Relaxed structures from a DFT study of these cases:
- MoOCl4 adsorbed on amorphous Si2N2O with 1.7 NH2, 3.4 OH and 3.4 NH per nm²
- the reaction O-H* + MoOCl4 → O-MoOCl3* + HCl on amorphous Si2N2O with 1.7 NH2, 3.4 OH and 3.4 NH per nm²
- the reaction O-H* + MoOCl4 → O-MoCl4(OH)* on amorphous Si2N2O with 1.7 NH2, 3.4 OH and 3.4 NH per nm²
- the reaction N-H* + MoOCl4 → N-MoOCl3* + HCl on amorphous Si2N2O with 1.7 NH2, 3.4 OH and 3.4 NH per nm²

They can include metastable forms and reference structures, such as a clean host or a free molecule. Learned potentials proposed many of the starting structures, and made any amorphous part.

A slab (Cl4H24MoN38O19Si35), relaxed in r2SCAN+rVV10 with the first 43 atoms held:
121
Lattice="10.922 0 0 0.0679 10.7905 0 0 0 30" pbc="T T F"
H 0.708 9.594 6
H 10.115 7.177 6.79
N 0.896 10.101 6.853
H 7.608 5.787 6.981
H 4.85 7.588 7.139
H 3.106 3.447 7.18
H 0.412 4.178 7.15
H 6.426 8.573 7.28
H 3.903 5.499 7.486
H 7.761 3.693 7.649
O 9.733 1.228 7.785
H 4.053 0.94 7.923
N 7.094 8.241 7.956
Si 10.594 10.637 7.956
N 2.712 3.195 8.079
Si 4.576 6.609 8.206
Si 7.427 6.565 8.23
Si 10.137 7.73 8.165
N 9.49 9.339 8.226
N 7.232 0.273 8.261
Si 1.631 9.395 8.302
H 3.095 9.39 8.338
N 7.762 3.068 8.436
Si 1.142 3.917 8.402
H 6.286 0.528 8.525
Si 8.35 1.5 8.583
N 0.922 7.84 8.628
Si 3.59 1.934 8.909
Si 7.85 9.495 8.861
N 6.018 6.035 9.082
N 8.939 6.819 9.06
N 0.775 10.541 9.269
N 3.588 7.161 9.469
O 0.424 2.97 9.571
N 1.164 5.246 9.554
Si 1.85 6.815 9.665
O 4.874 2.335 9.835
O 2.588 1.441 10.069
Si 8.107 3.356 10.133
N 8.503 1.684 10.304
N 9.365 4.446 10.44
Si 9.002 6.091 10.548
Si 0.161 4.258 10.594
Si 1.455 0.443 10.608
N 7.655 9.658 10.613
Si 6.165 5.471 10.734
N 6.687 3.832 10.954
Si 3.833 7.182 11.185
Si 7.763 0.541 11.26
Si 5.564 2.569 11.291
O 10.335 6.618 11.284
N 2.102 7.262 11.344
O 2.448 10.04 11.271
N 7.527 6.317 11.398
O 4.802 5.903 11.504
N 0.423 1.04 11.883
N 6.266 1.111 11.978
O 4.388 8.388 12.128
Si 1.805 8.786 12.066
N 0.135 9.114 12.088
O 4.579 3.37 12.278
N 0.429 4.019 12.314
Si 7.965 9.207 12.318
N 8.794 10.728 12.541
Si 10.436 7.637 12.553
Si 10.462 10.62 12.69
Si 0.83 2.417 12.862
Si 8.026 6.417 13.039
N 8.84 7.923 12.99
N 2.448 2.217 13.308
N 6.642 9.326 13.424
Si 5.929 0.183 13.47
Si 3.668 3.371 13.587
Si 3.976 8.98 13.648
N 9 5.148 13.736
Si 10.76 5.062 13.707
N 0.38 6.728 13.691
N 2.306 8.681 13.716
N 4.315 10.678 13.762
O 3.171 4.818 14.097
O 10.891 2.159 14.25
N 6.925 6.46 14.327
O 10.703 10.493 14.329
Si 3.242 1.127 14.41
O 6.603 1.011 14.719
O 6.706 3.731 14.707
Si 6.415 8.078 14.68
Si 1.378 7.663 14.774
N 4.356 2.419 14.861
Si 7.719 4.984 14.946
N 4.758 8.163 14.912
N 0.624 4.562 15.145
Si 0.328 0.912 15.241
Si 6.004 2.396 15.346
H 4.219 7.428 15.367
H 10.901 9.195 15.416
N 2.011 0.693 15.513
Si 2.256 5.006 15.469
H 0.283 3.744 15.624
N 2.354 6.676 15.781
O 0.473 8.484 15.855
H 8.182 8.694 15.95
O 7.228 8.591 16.06
H 2.219 0.035 16.256
H 3.315 3.353 16.463
N 8.267 4.888 16.528
O 10.548 1.016 16.686
O 2.842 4.158 16.722
H 9.609 0.831 16.792
H 2.26 6.931 16.758
H 9.029 5.428 16.902
N 6.305 2.411 17.02
H 7.949 4.139 17.128
H 6.402 1.525 17.499
H 5.798 3.066 17.6
Cl 4.928 9.929 17.654
Cl 5.564 6.703 17.776
Cl 7.997 10.557 18.325
Mo 6.676 8.613 18.408
Cl 8.673 7.468 18.503
O 6.309 8.599 20.019

A slab (Cl4H24MoN38O19Si35), relaxed in r2SCAN+rVV10 with the first 43 atoms held:
121
Lattice="10.922 0 0 0.0679 10.7905 0 0 0 30" pbc="T T F"
H 0.708 9.594 6
H 10.115 7.177 6.79
N 0.896 10.101 6.853
H 7.608 5.787 6.981
H 4.85 7.588 7.139
H 3.106 3.447 7.18
H 0.412 4.178 7.15
H 6.426 8.573 7.28
H 3.903 5.499 7.486
H 7.761 3.693 7.649
O 9.733 1.228 7.785
H 4.053 0.94 7.923
N 7.094 8.241 7.956
Si 10.594 10.637 7.956
N 2.712 3.195 8.079
Si 4.576 6.609 8.206
Si 7.427 6.565 8.23
Si 10.137 7.73 8.165
N 9.49 9.339 8.226
N 7.232 0.273 8.261
Si 1.631 9.395 8.302
H 3.095 9.39 8.338
N 7.762 3.068 8.436
Si 1.142 3.917 8.402
H 6.286 0.528 8.525
Si 8.35 1.5 8.583
N 0.922 7.84 8.628
Si 3.59 1.934 8.909
Si 7.85 9.495 8.861
N 6.018 6.035 9.082
N 8.939 6.819 9.06
N 0.775 10.541 9.269
N 3.588 7.161 9.469
O 0.424 2.97 9.571
N 1.164 5.246 9.554
Si 1.85 6.815 9.665
O 4.874 2.335 9.835
O 2.588 1.441 10.069
Si 8.107 3.356 10.133
N 8.503 1.684 10.304
N 9.365 4.446 10.44
Si 9.002 6.091 10.548
Si 0.161 4.258 10.594
Si 1.455 0.443 10.608
N 7.655 9.658 10.613
Si 6.165 5.471 10.734
N 6.687 3.832 10.954
Si 3.833 7.182 11.185
Si 7.764 0.54 11.26
Si 5.564 2.569 11.291
O 10.335 6.618 11.284
N 2.102 7.262 11.344
O 2.448 10.04 11.271
N 7.527 6.317 11.399
O 4.802 5.903 11.504
N 0.423 1.04 11.883
N 6.266 1.111 11.977
O 4.388 8.388 12.128
Si 1.805 8.786 12.066
N 0.135 9.114 12.087
O 4.58 3.37 12.279
N 0.429 4.019 12.314
Si 7.965 9.207 12.318
N 8.794 10.728 12.541
Si 10.437 7.637 12.553
Si 10.462 10.62 12.69
Si 0.83 2.417 12.862
Si 8.026 6.417 13.039
N 8.84 7.923 12.99
N 2.448 2.217 13.309
N 6.642 9.326 13.424
Si 5.929 0.183 13.47
Si 3.669 3.37 13.587
Si 3.976 8.98 13.648
N 9 5.148 13.735
Si 10.76 5.062 13.707
N 0.38 6.728 13.691
N 2.306 8.681 13.716
N 4.315 10.678 13.763
O 3.171 4.817 14.097
O 10.891 2.159 14.25
N 6.926 6.461 14.328
O 10.703 10.493 14.328
Si 3.242 1.127 14.41
O 6.603 1.011 14.718
O 6.705 3.732 14.708
Si 6.415 8.078 14.681
Si 1.379 7.662 14.774
N 4.356 2.419 14.861
Si 7.72 4.984 14.946
N 4.758 8.162 14.913
N 0.624 4.562 15.145
Si 0.327 0.911 15.241
Si 6.004 2.396 15.346
H 4.219 7.427 15.366
H 10.902 9.195 15.417
N 2.011 0.693 15.513
Si 2.256 5.006 15.469
H 0.284 3.743 15.623
N 2.355 6.676 15.781
O 0.475 8.484 15.856
H 8.179 8.706 15.949
O 7.227 8.592 16.061
H 2.218 0.034 16.255
H 3.318 3.354 16.462
N 8.271 4.887 16.527
O 10.547 1.016 16.685
O 2.842 4.158 16.722
H 9.607 0.835 16.79
H 2.261 6.931 16.758
H 9.039 5.423 16.895
N 6.307 2.407 17.02
H 7.957 4.137 17.128
H 6.401 1.52 17.496
H 5.803 3.062 17.601
Cl 4.928 9.919 17.667
Cl 5.569 6.694 17.773
Cl 7.996 10.549 18.336
Mo 6.678 8.603 18.414
Cl 8.677 7.462 18.499
O 6.314 8.58 20.025

A slab (Cl4H24MoN38O19Si35), relaxed in r2SCAN+rVV10 with the first 43 atoms held:
121
Lattice="10.922 0 0 0.0679 10.7905 0 0 0 30" pbc="T T F"
H 0.708 9.594 6
H 10.115 7.177 6.79
N 0.896 10.101 6.853
H 7.608 5.787 6.981
H 4.85 7.588 7.139
H 3.106 3.447 7.18
H 0.412 4.178 7.15
H 6.426 8.573 7.28
H 3.903 5.499 7.486
H 7.761 3.693 7.649
O 9.733 1.228 7.785
H 4.053 0.94 7.923
N 7.094 8.241 7.956
Si 10.594 10.637 7.956
N 2.712 3.195 8.079
Si 4.576 6.609 8.206
Si 7.427 6.565 8.23
Si 10.137 7.73 8.165
N 9.49 9.339 8.226
N 7.232 0.273 8.261
Si 1.631 9.395 8.302
H 3.095 9.39 8.338
N 7.762 3.068 8.436
Si 1.142 3.917 8.402
H 6.286 0.528 8.525
Si 8.35 1.5 8.583
N 0.922 7.84 8.628
Si 3.59 1.934 8.909
Si 7.85 9.495 8.861
N 6.018 6.035 9.082
N 8.939 6.819 9.06
N 0.775 10.541 9.269
N 3.588 7.161 9.469
O 0.424 2.97 9.571
N 1.164 5.246 9.554
Si 1.85 6.815 9.665
O 4.874 2.335 9.835
O 2.588 1.441 10.069
Si 8.107 3.356 10.133
N 8.503 1.684 10.304
N 9.365 4.446 10.44
Si 9.002 6.091 10.548
Si 0.161 4.258 10.594
Si 1.459 0.44 10.613
N 7.654 9.66 10.609
Si 6.164 5.467 10.733
N 6.685 3.828 10.951
Si 3.83 7.173 11.189
Si 7.762 0.543 11.26
Si 5.563 2.569 11.293
O 10.338 6.613 11.282
N 2.1 7.254 11.345
O 2.449 10.029 11.261
N 7.525 6.31 11.389
O 4.795 5.89 11.497
N 0.437 1.041 11.889
N 6.266 1.111 11.973
O 4.382 8.374 12.136
Si 1.804 8.779 12.067
N 0.134 9.109 12.07
O 4.589 3.36 12.298
N 0.422 4.02 12.319
Si 7.958 9.205 12.324
N 8.801 10.722 12.525
Si 10.428 7.637 12.551
Si 10.471 10.614 12.684
Si 0.837 2.423 12.874
Si 8.014 6.409 13.035
N 8.828 7.914 12.969
N 2.452 2.23 13.344
N 6.626 9.33 13.405
Si 5.91 0.173 13.453
Si 3.689 3.367 13.617
Si 10.745 5.07 13.72
N 0.367 6.737 13.698
N 2.3 8.68 13.718
Si 3.973 8.976 13.656
N 4.298 10.68 13.744
N 8.984 5.152 13.761
O 3.204 4.819 14.121
O 10.89 2.149 14.257
N 6.87 6.453 14.281
O 10.708 10.475 14.311
Si 3.245 1.123 14.433
O 6.599 0.97 14.717
Si 6.437 8.086 14.694
O 6.788 3.693 14.758
Si 1.365 7.672 14.782
N 4.385 2.407 14.885
N 4.768 8.194 14.931
Si 7.674 5.045 14.974
N 0.634 4.562 15.142
Si 0.322 0.885 15.232
Si 6.045 2.368 15.362
H 4.238 7.454 15.388
N 2.003 0.675 15.522
Si 2.262 5.017 15.475
H 10.745 9.072 15.517
H 0.331 3.712 15.589
N 2.354 6.688 15.782
O 0.48 8.472 15.894
O 7.382 8.432 15.984
H 2.26 10.764 16.231
H 7.302 9.308 16.372
H 3.361 3.397 16.498
N 8.026 5.214 16.615
H 9.536 1.012 16.665
O 10.498 0.995 16.663
O 2.828 4.17 16.738
H 2.238 6.935 16.759
H 8.446 6.077 16.932
O 4.654 10.486 16.937
N 6.434 2.347 17.018
H 8.34 4.421 17.153
H 6.232 1.541 17.589
H 6.303 3.195 17.55
Cl 4.928 7.571 18.319
Mo 4.564 9.818 18.453
Cl 2.318 9.345 18.556
Cl 6.801 10.004 19.053
Cl 4.103 0.736 19.914

A slab (Cl4H24MoN38O19Si35), relaxed in r2SCAN+rVV10 with the first 43 atoms held:
121
Lattice="10.922 0 0 0.0679 10.7905 0 0 0 30" pbc="T T F"
H 0.708 9.594 6
H 10.115 7.177 6.79
N 0.896 10.101 6.853
H 7.608 5.787 6.981
H 4.85 7.588 7.139
H 3.106 3.447 7.18
H 0.412 4.178 7.15
H 6.426 8.573 7.28
H 3.903 5.499 7.486
H 7.761 3.693 7.649
O 9.733 1.228 7.785
H 4.053 0.94 7.923
N 7.094 8.241 7.956
Si 10.594 10.637 7.956
N 2.712 3.195 8.079
Si 4.576 6.609 8.206
Si 7.427 6.565 8.23
Si 10.137 7.73 8.165
N 9.49 9.339 8.226
N 7.232 0.273 8.261
Si 1.631 9.395 8.302
H 3.095 9.39 8.338
N 7.762 3.068 8.436
Si 1.142 3.917 8.402
H 6.286 0.528 8.525
Si 8.35 1.5 8.583
N 0.922 7.84 8.628
Si 3.59 1.934 8.909
Si 7.85 9.495 8.861
N 6.018 6.035 9.082
N 8.939 6.819 9.06
N 0.775 10.541 9.269
N 3.588 7.161 9.469
O 0.424 2.97 9.571
N 1.164 5.246 9.554
Si 1.85 6.815 9.665
O 4.874 2.335 9.835
O 2.588 1.441 10.069
Si 8.107 3.356 10.133
N 8.503 1.684 10.304
N 9.365 4.446 10.44
Si 9.002 6.091 10.548
Si 0.161 4.258 10.594
Si 1.461 0.438 10.613
N 7.659 9.645 10.606
Si 6.158 5.461 10.726
N 6.683 3.824 10.953
Si 7.765 0.527 11.24
Si 3.831 7.172 11.189
Si 5.562 2.562 11.296
O 10.337 6.608 11.289
N 2.1 7.254 11.347
O 2.452 10.026 11.263
N 7.518 6.307 11.377
O 4.788 5.879 11.493
N 0.457 1.042 11.908
N 6.25 1.079 11.918
O 4.388 8.366 12.143
Si 1.806 8.779 12.071
N 0.135 9.112 12.083
N 0.434 4.013 12.323
Si 7.961 9.202 12.323
O 4.638 3.351 12.365
N 8.801 10.722 12.519
Si 10.419 7.643 12.551
Si 10.469 10.62 12.694
Si 0.872 2.418 12.891
Si 7.985 6.402 13.021
N 8.818 7.902 12.97
Si 5.927 0.167 13.411
N 2.488 2.238 13.381
N 6.631 9.32 13.41
Si 3.725 3.366 13.683
Si 10.739 5.079 13.688
N 8.98 5.15 13.735
N 0.363 6.745 13.696
N 2.311 8.678 13.721
Si 3.988 8.971 13.663
N 4.325 10.679 13.761
O 3.208 4.797 14.217
O 0.023 2.143 14.288
N 6.848 6.424 14.272
O 10.702 10.479 14.323
Si 3.277 1.119 14.457
O 6.67 1.048 14.572
Si 6.446 8.081 14.709
Si 1.368 7.677 14.777
N 4.424 2.394 14.943
O 6.848 3.73 15.049
Si 7.756 5.091 15.01
N 4.775 8.204 14.952
N 0.555 4.588 15.147
Si 0.352 0.861 15.245
Si 6.076 2.334 15.367
H 4.248 7.467 15.415
N 2.037 0.616 15.52
H 0.292 3.683 15.505
Si 2.182 5.009 15.507
H 10.744 9.079 15.532
N 2.328 6.682 15.798
O 0.49 8.482 15.897
O 7.348 8.481 16.006
H 2.298 10.629 16.143
H 7.837 7.744 16.398
N 8.427 5.473 16.52
O 10.449 0.956 16.637
H 9.435 5.566 16.561
O 2.489 4.082 16.793
H 2.146 6.922 16.767
N 6.482 1.908 17.042
H 6.288 0.912 17.141
H 7.503 1.953 17.095
H 3.399 3.969 17.093
H 0.017 1.173 17.432
H 8.063 5.079 17.376
Cl 5.372 4.693 17.962
Cl 3.822 1.826 18.535
Mo 5.817 2.749 19.23
Cl 8.039 3.452 19.29
Cl 6.542 0.673 19.891
O 5.317 3.362 20.69

A slab (Cl4H24MoN38O19Si35), relaxed in r2SCAN+rVV10 with the first 43 atoms held:
121
Lattice="10.922 0 0 0.0679 10.7905 0 0 0 30" pbc="T T F"
H 0.708 9.594 6
H 10.115 7.177 6.79
N 0.896 10.101 6.853
H 7.608 5.787 6.981
H 4.85 7.588 7.139
H 3.106 3.447 7.18
H 0.412 4.178 7.15
H 6.426 8.573 7.28
H 3.903 5.499 7.486
H 7.761 3.693 7.649
O 9.733 1.228 7.785
H 4.053 0.94 7.923
N 7.094 8.241 7.956
Si 10.594 10.637 7.956
N 2.712 3.195 8.079
Si 4.576 6.609 8.206
Si 7.427 6.565 8.23
Si 10.137 7.73 8.165
N 9.49 9.339 8.226
N 7.232 0.273 8.261
Si 1.631 9.395 8.302
H 3.095 9.39 8.338
N 7.762 3.068 8.436
Si 1.142 3.917 8.402
H 6.286 0.528 8.525
Si 8.35 1.5 8.583
N 0.922 7.84 8.628
Si 3.59 1.934 8.909
Si 7.85 9.495 8.861
N 6.018 6.035 9.082
N 8.939 6.819 9.06
N 0.775 10.541 9.269
N 3.588 7.161 9.469
O 0.424 2.97 9.571
N 1.164 5.246 9.554
Si 1.85 6.815 9.665
O 4.874 2.335 9.835
O 2.588 1.441 10.069
Si 8.107 3.356 10.133
N 8.503 1.684 10.304
N 9.365 4.446 10.44
Si 9.002 6.091 10.548
Si 0.161 4.258 10.594
Si 1.459 0.441 10.612
N 7.654 9.656 10.612
Si 6.163 5.467 10.732
N 6.686 3.828 10.952
Si 3.833 7.178 11.189
Si 7.762 0.539 11.256
Si 5.565 2.566 11.292
O 10.338 6.609 11.284
N 2.102 7.256 11.345
O 2.449 10.033 11.266
N 7.523 6.309 11.387
O 4.796 5.892 11.497
N 0.432 1.041 11.885
N 6.264 1.105 11.963
O 4.387 8.381 12.133
Si 1.805 8.78 12.068
N 0.134 9.107 12.068
O 4.599 3.361 12.304
N 0.421 4.017 12.32
Si 7.956 9.209 12.333
Si 10.425 7.638 12.549
N 8.801 10.725 12.526
Si 10.471 10.612 12.68
Si 0.835 2.417 12.871
Si 8.001 6.411 13.034
N 8.826 7.912 12.969
N 2.453 2.229 13.33
N 6.635 9.342 13.429
Si 5.923 0.189 13.461
Si 3.681 3.374 13.61
Si 10.745 5.071 13.709
N 0.365 6.739 13.698
N 2.306 8.68 13.717
Si 3.982 8.982 13.656
N 8.982 5.15 13.753
N 4.31 10.689 13.759
O 3.175 4.822 14.106
O 10.902 2.145 14.263
N 6.876 6.453 14.292
O 10.721 10.469 14.305
Si 3.244 1.131 14.426
O 6.61 1.04 14.681
Si 6.443 8.096 14.717
Si 1.372 7.672 14.778
N 4.363 2.425 14.892
O 6.731 3.765 14.934
N 4.77 8.199 14.931
Si 7.718 5.058 14.995
Si 0.328 0.875 15.234
N 0.604 4.572 15.153
Si 6.011 2.374 15.406
H 4.241 7.454 15.378
N 2.012 0.674 15.522
Si 2.245 5.01 15.468
H 10.774 9.092 15.513
H 0.321 3.694 15.558
N 2.344 6.679 15.786
O 0.487 8.47 15.895
O 7.335 8.542 16.011
H 2.283 10.762 16.225
H 3.351 3.374 16.438
H 7.766 7.824 16.489
N 8.336 5.265 16.559
H 9.543 0.89 16.669
O 10.502 0.964 16.662
O 2.806 4.131 16.71
H 9.304 5.537 16.664
H 2.201 6.92 16.762
N 6.307 2.179 17.068
O 5.309 6.107 17.093
H 8.046 4.655 17.309
H 6.228 1.254 17.465
H 6.012 2.876 17.737
Cl 4.49 8.779 18.393
Mo 5.182 6.607 18.667
Cl 7.213 7.455 19.286
Cl 3.068 6.147 19.392
Cl 5.829 4.665 19.756

A slab (Cl4H24MoN38O19Si35), relaxed in r2SCAN+rVV10 with the first 43 atoms held:
121
Lattice="10.922 0 0 0.0679 10.7905 0 0 0 30" pbc="T T F"
H 0.708 9.594 6
H 10.115 7.177 6.79
N 0.896 10.101 6.853
H 7.608 5.787 6.981
H 4.85 7.588 7.139
H 3.106 3.447 7.18
H 0.412 4.178 7.15
H 6.426 8.573 7.28
H 3.903 5.499 7.486
H 7.761 3.693 7.649
O 9.733 1.228 7.785
H 4.053 0.94 7.923
N 7.094 8.241 7.956
Si 10.594 10.637 7.956
N 2.712 3.195 8.079
Si 4.576 6.609 8.206
Si 7.427 6.565 8.23
Si 10.137 7.73 8.165
N 9.49 9.339 8.226
N 7.232 0.273 8.261
Si 1.631 9.395 8.302
H 3.095 9.39 8.338
N 7.762 3.068 8.436
Si 1.142 3.917 8.402
H 6.286 0.528 8.525
Si 8.35 1.5 8.583
N 0.922 7.84 8.628
Si 3.59 1.934 8.909
Si 7.85 9.495 8.861
N 6.018 6.035 9.082
N 8.939 6.819 9.06
N 0.775 10.541 9.269
N 3.588 7.161 9.469
O 0.424 2.97 9.571
N 1.164 5.246 9.554
Si 1.85 6.815 9.665
O 4.874 2.335 9.835
O 2.588 1.441 10.069
Si 8.107 3.356 10.133
N 8.503 1.684 10.304
N 9.365 4.446 10.44
Si 9.002 6.091 10.548
Si 0.161 4.258 10.594
Si 1.455 0.443 10.608
N 7.656 9.654 10.612
Si 6.164 5.469 10.733
N 6.686 3.831 10.953
Si 3.832 7.181 11.186
Si 7.762 0.538 11.256
Si 5.564 2.567 11.292
O 10.334 6.615 11.286
N 2.101 7.261 11.344
O 2.448 10.038 11.267
N 7.527 6.312 11.398
O 4.8 5.9 11.503
N 0.427 1.041 11.885
N 6.262 1.104 11.964
O 4.387 8.388 12.126
Si 1.802 8.786 12.063
N 0.132 9.114 12.082
O 4.595 3.364 12.302
N 0.43 4.019 12.317
Si 7.964 9.207 12.32
N 8.794 10.728 12.537
Si 10.434 7.637 12.553
Si 10.462 10.621 12.686
Si 0.837 2.417 12.866
Si 8.022 6.412 13.039
N 8.837 7.919 12.991
N 2.455 2.22 13.317
N 6.64 9.329 13.423
Si 5.928 0.188 13.462
Si 3.677 3.367 13.608
Si 3.973 8.984 13.643
Si 10.767 5.065 13.709
N 0.383 6.731 13.688
N 2.302 8.687 13.714
N 9.006 5.154 13.755
N 4.316 10.68 13.757
O 3.186 4.814 14.121
O 10.901 2.16 14.257
N 6.909 6.458 14.315
O 10.703 10.494 14.322
Si 3.245 1.124 14.417
O 6.606 1.034 14.69
Si 6.41 8.079 14.675
O 6.767 3.726 14.779
Si 1.374 7.669 14.773
N 4.359 2.411 14.882
N 4.754 8.164 14.907
Si 7.739 5.013 14.973
Si 0.333 0.904 15.241
N 0.623 4.571 15.153
Si 6.004 2.403 15.364
H 4.215 7.43 15.363
H 10.884 9.195 15.407
N 2.013 0.68 15.51
Si 2.256 5.012 15.484
H 0.301 3.732 15.609
N 2.349 6.687 15.779
O 0.457 8.485 15.849
H 8.181 8.526 16.008
O 7.218 8.574 16.066
H 2.219 0.022 16.254
N 8.356 5.009 16.544
H 3.444 3.474 16.552
O 10.549 0.996 16.684
H 9.188 5.549 16.738
H 9.619 0.767 16.78
O 2.808 4.175 16.753
H 2.273 6.945 16.757
N 6.149 2.486 17.055
H 7.726 5.035 17.334
H 7.051 2.704 17.451
Cl 4.881 10.086 17.469
H 5.681 1.796 17.625
Cl 5.453 6.882 17.901
Cl 7.952 10.713 18.206
Mo 6.596 8.831 18.391
Cl 8.547 7.611 18.635
O 6.176 8.964 19.982

A slab (Cl3H23MoN38O19Si35), relaxed in r2SCAN+rVV10 with the first 43 atoms held:
119
Lattice="10.922 0 0 0.0679 10.7905 0 0 0 30" pbc="T T F"
H 0.708 9.594 6
H 10.115 7.177 6.79
N 0.896 10.101 6.853
H 7.608 5.787 6.981
H 4.85 7.588 7.139
H 3.106 3.447 7.18
H 0.412 4.178 7.15
H 6.426 8.573 7.28
H 3.903 5.499 7.486
H 7.761 3.693 7.649
O 9.733 1.228 7.785
H 4.053 0.94 7.923
N 7.094 8.241 7.956
Si 10.594 10.637 7.956
N 2.712 3.195 8.079
Si 4.576 6.609 8.206
Si 7.427 6.565 8.23
Si 10.137 7.73 8.165
N 9.49 9.339 8.226
N 7.232 0.273 8.261
Si 1.631 9.395 8.302
H 3.095 9.39 8.338
N 7.762 3.068 8.436
Si 1.142 3.917 8.402
H 6.286 0.528 8.525
Si 8.35 1.5 8.583
N 0.922 7.84 8.628
Si 3.59 1.934 8.909
Si 7.85 9.495 8.861
N 6.018 6.035 9.082
N 8.939 6.819 9.06
N 0.775 10.541 9.269
N 3.588 7.161 9.469
O 0.424 2.97 9.571
N 1.164 5.246 9.554
Si 1.85 6.815 9.665
O 4.874 2.335 9.835
O 2.588 1.441 10.069
Si 8.107 3.356 10.133
N 8.503 1.684 10.304
N 9.365 4.446 10.44
Si 9.002 6.091 10.548
Si 0.161 4.258 10.594
Si 1.452 0.448 10.607
N 7.653 9.659 10.616
Si 6.164 5.471 10.734
N 6.686 3.831 10.954
Si 3.834 7.186 11.182
Si 7.765 0.54 11.261
Si 5.565 2.568 11.291
O 10.337 6.61 11.288
N 2.101 7.261 11.343
O 2.446 10.041 11.261
N 7.527 6.311 11.4
O 4.804 5.91 11.507
N 0.428 1.046 11.886
N 6.269 1.113 11.981
Si 1.793 8.789 12.049
O 4.39 8.406 12.105
N 0.125 9.117 12.063
O 4.586 3.37 12.283
N 0.427 4.022 12.32
Si 7.966 9.211 12.324
Si 10.433 7.642 12.548
N 8.794 10.732 12.544
Si 10.464 10.621 12.687
Si 0.835 2.421 12.872
Si 8.03 6.414 13.039
N 8.837 7.921 12.979
N 2.453 2.227 13.329
N 6.642 9.329 13.436
Si 5.93 0.188 13.473
Si 3.684 3.372 13.598
Si 3.961 8.998 13.618
Si 10.762 5.073 13.714
N 0.375 6.745 13.697
N 2.296 8.695 13.696
N 9 5.157 13.76
N 4.315 10.688 13.757
O 3.196 4.823 14.101
O 10.899 2.153 14.262
N 6.918 6.47 14.32
O 10.721 10.479 14.314
Si 3.25 1.133 14.426
O 6.609 1.004 14.726
Si 6.382 8.069 14.66
O 6.767 3.729 14.779
Si 1.386 7.677 14.766
N 4.38 2.42 14.869
N 4.725 8.139 14.86
Si 7.722 5.031 14.987
N 0.64 4.57 15.143
Si 0.335 0.889 15.238
Si 6.03 2.392 15.371
H 4.16 7.448 15.355
N 2.019 0.685 15.524
Si 2.271 5.017 15.465
H 10.816 9.112 15.529
H 0.322 3.733 15.603
N 2.375 6.69 15.767
O 0.539 8.492 15.893
O 7.093 8.516 16.102
H 2.228 0.012 16.253
H 3.353 3.386 16.488
N 8.162 5.124 16.607
H 9.572 0.971 16.722
O 10.532 0.992 16.677
O 2.845 4.176 16.726
H 2.242 6.937 16.742
H 8.828 5.808 16.938
N 6.363 2.379 17.038
H 8.155 4.291 17.176
Cl 5.009 10.011 17.483
H 6.14 1.552 17.576
H 6.126 3.203 17.573
Mo 7.019 8.872 17.901
Cl 9.26 8.388 18.083
O 6.369 7.584 18.713
Cl 7.469 10.625 19.346

A slab (H24N38O18Si35), relaxed in r2SCAN+rVV10 with the first 43 atoms held:
115
Lattice="10.922 0 0 0.0679 10.7905 0 0 0 30" pbc="T T F"
H 0.708 9.594 6
H 10.115 7.177 6.79
N 0.896 10.101 6.853
H 7.608 5.787 6.981
H 4.85 7.588 7.139
H 3.106 3.447 7.18
H 0.412 4.178 7.15
H 6.426 8.573 7.28
H 3.903 5.499 7.486
H 7.761 3.693 7.649
O 9.733 1.228 7.785
H 4.053 0.94 7.923
N 7.094 8.241 7.956
Si 10.594 10.637 7.956
N 2.712 3.195 8.079
Si 4.576 6.609 8.206
Si 7.427 6.565 8.23
Si 10.137 7.73 8.165
N 9.49 9.339 8.226
N 7.232 0.273 8.261
Si 1.631 9.395 8.302
H 3.095 9.39 8.338
N 7.762 3.068 8.436
Si 1.142 3.917 8.402
H 6.286 0.528 8.525
Si 8.35 1.5 8.583
N 0.922 7.84 8.628
Si 3.59 1.934 8.909
Si 7.85 9.495 8.861
N 6.018 6.035 9.082
N 8.939 6.819 9.06
N 0.775 10.541 9.269
N 3.588 7.161 9.469
O 0.424 2.97 9.571
N 1.164 5.246 9.554
Si 1.85 6.815 9.665
O 4.874 2.335 9.835
O 2.588 1.441 10.069
Si 8.107 3.356 10.133
N 8.503 1.684 10.304
N 9.365 4.446 10.44
Si 9.002 6.091 10.548
Si 0.161 4.258 10.594
Si 1.458 0.439 10.61
N 7.651 9.661 10.608
Si 6.164 5.467 10.729
N 6.688 3.83 10.952
Si 3.832 7.169 11.187
Si 7.767 0.539 11.255
Si 5.568 2.57 11.286
O 10.337 6.606 11.293
N 2.102 7.252 11.348
O 2.45 10.032 11.27
N 7.523 6.311 11.393
O 4.796 5.886 11.497
N 0.432 1.037 11.892
N 6.27 1.116 11.97
O 4.391 8.363 12.141
Si 1.808 8.777 12.068
N 0.137 9.106 12.074
O 4.589 3.367 12.283
N 0.411 4.017 12.326
Si 7.958 9.208 12.311
N 8.797 10.726 12.533
Si 10.424 7.64 12.554
Si 10.463 10.608 12.682
Si 0.828 2.417 12.872
Si 8.004 6.417 13.039
N 8.825 7.919 12.971
N 2.45 2.234 13.321
Si 5.919 0.178 13.44
N 6.626 9.336 13.398
Si 3.682 3.375 13.591
Si 10.732 5.075 13.717
N 0.358 6.744 13.712
N 2.314 8.67 13.719
Si 3.989 8.97 13.656
N 4.307 10.679 13.73
N 8.974 5.158 13.765
O 3.185 4.82 14.102
O 10.916 2.132 14.279
N 6.87 6.467 14.3
O 10.706 10.454 14.313
Si 3.251 1.125 14.39
O 6.588 0.973 14.718
Si 6.454 8.114 14.699
O 6.767 3.705 14.783
Si 1.381 7.664 14.78
N 4.373 2.415 14.861
Si 7.672 5.05 14.981
N 4.782 8.222 14.959
N 0.61 4.563 15.145
Si 0.343 0.848 15.223
Si 6.026 2.369 15.356
H 4.263 7.466 15.402
N 2.034 0.632 15.491
H 0.32 3.683 15.539
Si 2.246 4.998 15.457
H 10.779 9.064 15.559
N 2.358 6.664 15.783
O 0.541 8.485 15.921
O 7.41 8.519 15.966
H 7.594 9.46 16.051
H 2.295 10.6 16.054
H 3.384 3.378 16.408
O 10.46 0.903 16.63
N 8.049 5.174 16.62
O 2.806 4.104 16.696
H 2.202 6.896 16.757
H 8.594 5.956 16.949
N 6.322 2.306 17.031
H 8.223 4.332 17.148
H 0.048 1.101 17.417
H 6.196 1.437 17.526
H 6.055 3.089 17.609
